Relaxed structures from a DFT study of these cases:
- Br in place of one Ni atom 0.2 Å below the Al/Ni-terminated NiAl(110) surface
- Br in place of one Ni atom 2.1 Å below the Al/Ni-terminated NiAl(110) surface
- Br in place of one Ni atom 4.2 Å below the Al/Ni-terminated NiAl(110) surface

They can include metastable forms, forms that only their symmetry keeps from distorting, and reference structures, such as a clean host or a free molecule. Many lattices were held, and may come from another functional. Learned potentials proposed many of the starting structures, and made any amorphous part.

A slab (36 Al, 1 Br and 35 Ni atoms), relaxed in rev-vdW-DF2 with the first 24 atoms held:
72
Lattice="8.6358 0 0 -2.8786 8.1419 0 0 0 23.7" pbc="T T F"
Ni 0 0 5.5
Al 6.237 0.678 5.5
Ni 3.838 1.357 5.5
Al 1.439 2.035 5.5
Ni -0.96 2.714 5.5
Al 5.277 3.392 5.5
Ni 2.879 4.071 5.5
Al 0.48 4.75 5.5
Ni -1.919 5.428 5.5
Al 4.318 6.106 5.5
Ni 1.919 6.785 5.5
Al -0.48 7.463 5.5
Al 4.318 0 7.535
Ni 1.919 0.678 7.535
Al -0.48 1.357 7.535
Ni 5.757 2.035 7.535
Al 3.358 2.714 7.535
Ni 0.959 3.392 7.535
Al -1.439 4.071 7.535
Ni 4.798 4.75 7.535
Al 2.399 5.428 7.535
Ni 0 6.106 7.535
Al -2.399 6.785 7.535
Ni 3.838 7.463 7.535
Ni 0.005 0.001 9.562
Al 6.24 0.676 9.566
Ni 3.842 1.354 9.56
Al 1.44 2.04 9.573
Ni -0.955 2.719 9.557
Al 5.275 3.39 9.563
Ni 2.876 4.076 9.563
Al 0.476 4.754 9.576
Ni 6.71 5.423 9.562
Al 4.316 6.111 9.565
Ni 1.914 6.782 9.558
Al -0.478 7.454 9.575
Ni 1.926 0.668 11.589
Al -0.474 1.355 11.593
Ni 5.75 2.029 11.593
Al 3.355 2.709 11.593
Ni 0.946 3.415 11.617
Al 7.192 4.074 11.599
Ni 4.798 4.754 11.589
Al 2.393 5.433 11.602
Al -2.397 6.788 11.601
Ni 3.841 7.467 11.608
Al 1.437 8.138 11.599
Ni 0.002 6.098 11.652
Al 6.253 0.691 13.617
Ni 3.815 1.336 13.643
Al 1.431 2.035 13.596
Ni -0.957 2.719 13.598
Al 5.267 3.383 13.611
Ni 2.877 4.063 13.601
Ni 6.713 5.434 13.633
Al 4.306 6.094 13.616
Ni 1.918 6.801 13.643
Al 0.468 4.796 13.74
Al -0.482 7.446 13.665
Ni -2.869 8.13 13.657
Ni 1.877 0.769 15.544
Ni 0.979 3.326 15.545
Ni 5.742 2.034 15.55
Ni 4.862 4.742 15.556
Ni 3.783 7.444 15.563
Al 4.35 0.027 15.707
Al -1.421 4.024 15.7
Al 2.436 5.374 15.705
Al 6.162 6.779 15.709
Al 8.107 1.356 15.766
Al 3.377 2.747 15.764
Br -0.446 7.326 17.399

A slab (36 Al, 1 Br and 35 Ni atoms), relaxed in rev-vdW-DF2 with the first 24 atoms held:
72
Lattice="8.6358 0 0 -2.8786 8.1419 0 0 0 23.7" pbc="T T F"
Ni 0 0 5.5
Al 6.237 0.678 5.5
Ni 3.838 1.357 5.5
Al 1.439 2.035 5.5
Ni -0.96 2.714 5.5
Al 5.277 3.392 5.5
Ni 2.879 4.071 5.5
Al 0.48 4.75 5.5
Ni -1.919 5.428 5.5
Al 4.318 6.106 5.5
Ni 1.919 6.785 5.5
Al -0.48 7.463 5.5
Al 4.318 0 7.535
Ni 1.919 0.678 7.535
Al -0.48 1.357 7.535
Ni 5.757 2.035 7.535
Al 3.358 2.714 7.535
Ni 0.959 3.392 7.535
Al -1.439 4.071 7.535
Ni 4.798 4.75 7.535
Al 2.399 5.428 7.535
Ni 0 6.106 7.535
Al -2.399 6.785 7.535
Ni 3.838 7.463 7.535
Ni 3.835 1.349 9.531
Ni 1.922 6.793 9.531
Ni 0 0 9.581
Al 6.236 0.68 9.58
Al 1.435 2.027 9.562
Ni -0.955 2.711 9.581
Al 5.283 3.386 9.564
Ni 2.879 4.071 9.58
Al 0.474 4.755 9.564
Ni 6.712 5.431 9.581
Al 4.322 6.115 9.561
Al -0.479 7.461 9.58
Al 4.318 0 11.587
Ni 1.942 0.705 11.631
Al 8.13 1.337 11.611
Ni 5.719 2.04 11.64
Al 3.362 2.713 11.566
Ni 0.909 3.368 11.569
Al -1.439 4.071 11.609
Ni 4.848 4.774 11.569
Al 2.395 5.43 11.565
Ni 0.038 6.101 11.641
Al -2.372 6.805 11.611
Ni 3.815 7.437 11.631
Ni 3.864 1.307 13.594
Ni 1.893 6.835 13.594
Ni 0 0 13.66
Al 6.243 0.681 13.696
Al 1.399 1.942 13.655
Ni -0.88 2.692 13.661
Al 5.414 3.361 13.664
Al 0.343 4.781 13.664
Ni 6.637 5.451 13.66
Al 4.359 6.201 13.654
Al -0.486 7.461 13.696
Br 2.878 4.073 14.165
Ni 1.926 0.724 15.636
Ni 5.734 2.062 15.634
Ni 0.022 6.08 15.634
Ni 3.831 7.418 15.635
Al 4.318 0 15.738
Ni 0.939 3.373 15.703
Ni 4.817 4.771 15.703
Al 8.131 1.339 15.818
Al 7.195 4.071 15.816
Al -2.375 6.802 15.818
Al 3.415 2.565 16.359
Al 2.34 5.579 16.362

A slab (36 Al, 1 Br and 35 Ni atoms), relaxed in rev-vdW-DF2 with the first 24 atoms held:
72
Lattice="8.6358 0 0 -2.8786 8.1419 0 0 0 23.7" pbc="T T F"
Ni 0 0 5.5
Al 6.237 0.678 5.5
Ni 3.838 1.357 5.5
Al 1.439 2.035 5.5
Ni -0.96 2.714 5.5
Al 5.277 3.392 5.5
Ni 2.879 4.071 5.5
Al 0.48 4.75 5.5
Ni -1.919 5.428 5.5
Al 4.318 6.106 5.5
Ni 1.919 6.785 5.5
Al -0.48 7.463 5.5
Al 4.318 0 7.535
Ni 1.919 0.678 7.535
Al -0.48 1.357 7.535
Ni 5.757 2.035 7.535
Al 3.358 2.714 7.535
Ni 0.959 3.392 7.535
Al -1.439 4.071 7.535
Ni 4.798 4.75 7.535
Al 2.399 5.428 7.535
Ni 0 6.106 7.535
Al -2.399 6.785 7.535
Ni 3.838 7.463 7.535
Al 6.238 0.68 9.563
Ni 3.828 1.365 9.562
Al 1.438 2.032 9.565
Ni -0.956 2.722 9.569
Al 5.275 3.393 9.55
Ni 2.874 4.071 9.578
Al 0.48 4.756 9.563
Ni -1.918 5.429 9.58
Al 4.32 6.104 9.553
Ni 1.93 6.774 9.556
Al -0.477 7.462 9.577
Ni -2.876 8.136 9.573
Ni 1.927 0.699 11.619
Al 8.148 1.36 11.592
Ni 5.73 2.057 11.57
Al 3.345 2.751 11.63
Ni 0.932 3.395 11.581
Al -1.435 4.071 11.614
Ni 4.817 4.757 11.565
Al 2.41 5.391 11.639
Ni 0.027 6.089 11.619
Al -2.389 6.785 11.613
Ni 3.842 7.437 11.577
Al 1.443 8.137 11.568
Ni 0.014 0.015 13.598
Al 6.265 0.697 13.564
Ni 3.842 1.313 13.58
Al 1.478 2.098 13.625
Ni -0.909 2.737 13.635
Al 5.242 3.39 13.617
Ni 6.685 5.392 13.631
Al 4.236 6.033 13.634
Ni 1.898 6.84 13.577
Al -0.496 7.444 13.632
Al 0.578 4.756 13.689
Ni 5.781 2.007 15.517
Ni 3.861 7.522 15.474
Ni 1.899 0.693 15.592
Ni 0.936 3.328 15.644
Ni 4.836 4.713 15.611
Ni -0.096 6.128 15.611
Al 3.434 2.538 15.706
Al 6.167 6.77 15.651
Al 1.519 8.071 15.66
Al 8.148 1.34 15.759
Al 7.189 4.044 15.752
Br 2.762 4.517 17.024
Al -0.521 7.524 17.501

A slab (36 Al, 1 Br and 35 Ni atoms), relaxed in rev-vdW-DF2 with the first 24 atoms held:
72
Lattice="8.6358 0 0 -2.8786 8.1419 0 0 0 23.7" pbc="T T F"
Ni 0 0 5.5
Al 6.237 0.678 5.5
Ni 3.838 1.357 5.5
Al 1.439 2.035 5.5
Ni -0.96 2.714 5.5
Al 5.277 3.392 5.5
Ni 2.879 4.071 5.5
Al 0.48 4.75 5.5
Ni -1.919 5.428 5.5
Al 4.318 6.106 5.5
Ni 1.919 6.785 5.5
Al -0.48 7.463 5.5
Al 4.318 0 7.535
Ni 1.919 0.678 7.535
Al -0.48 1.357 7.535
Ni 5.757 2.035 7.535
Al 3.358 2.714 7.535
Ni 0.959 3.392 7.535
Al -1.439 4.071 7.535
Ni 4.798 4.75 7.535
Al 2.399 5.428 7.535
Ni 0 6.106 7.535
Al -2.399 6.785 7.535
Ni 3.838 7.463 7.535
Al 5.301 3.341 9.493
Ni 2.826 4.048 9.531
Ni -1.867 5.451 9.531
Al 4.294 6.158 9.493
Al 6.236 0.678 9.609
Ni 3.853 1.384 9.596
Al 1.417 2.019 9.578
Ni 7.651 2.724 9.606
Al 0.479 4.749 9.581
Ni 1.944 6.774 9.606
Al -0.458 7.48 9.578
Ni 5.742 8.115 9.595
Ni 1.918 0.678 11.644
Al -0.468 1.365 11.651
Ni 5.787 1.974 11.699
Al 3.324 2.592 11.656
Ni 1.074 3.375 11.656
Al -1.279 4.015 11.657
Br 4.796 4.749 11.722
Al 2.236 5.483 11.658
Ni -0.117 6.123 11.656
Al -2.366 6.906 11.656
Ni 3.805 7.524 11.699
Al 1.425 8.133 11.651
Ni 3.848 1.363 13.689
Al 1.43 2.028 13.729
Ni 7.675 2.713 13.682
Al 0.477 4.749 13.734
Ni 1.916 6.784 13.682
Al -0.475 7.47 13.729
Ni 5.743 8.134 13.689
Al 6.235 0.678 13.789
Ni 2.852 4.06 13.754
Ni -1.897 5.437 13.754
Al 5.321 3.284 13.928
Al 4.27 6.213 13.929
Ni 1.917 0.678 15.654
Ni 0.94 3.393 15.675
Ni 4.795 4.748 15.687
Ni 0.015 6.105 15.675
Ni 5.782 1.956 15.821
Ni 3.809 7.541 15.821
Al -0.452 1.364 15.896
Al 3.35 2.708 15.884
Al -1.438 4.071 15.894
Al 2.392 5.427 15.896
Al -2.395 6.789 15.883
Al 1.407 8.133 15.896
